Relaxed crystal structures

CsHf2(AsO4)3 (R-3c), relaxed in r2SCAN:
{"group": "R-3c", "cell": {"a": 8.869, "c": 25.742}, "sites": [["Cs", "6b", 0, 0, 0], ["Hf", "12c", 0, 0, 0.1514], ["As", "18e", 0.2763, 0, 0.25], ["O", "36f", 0.0317, 0.1993, 0.8964], ["O", "36f", 0.0751, 0.2136, 0.1995]]}
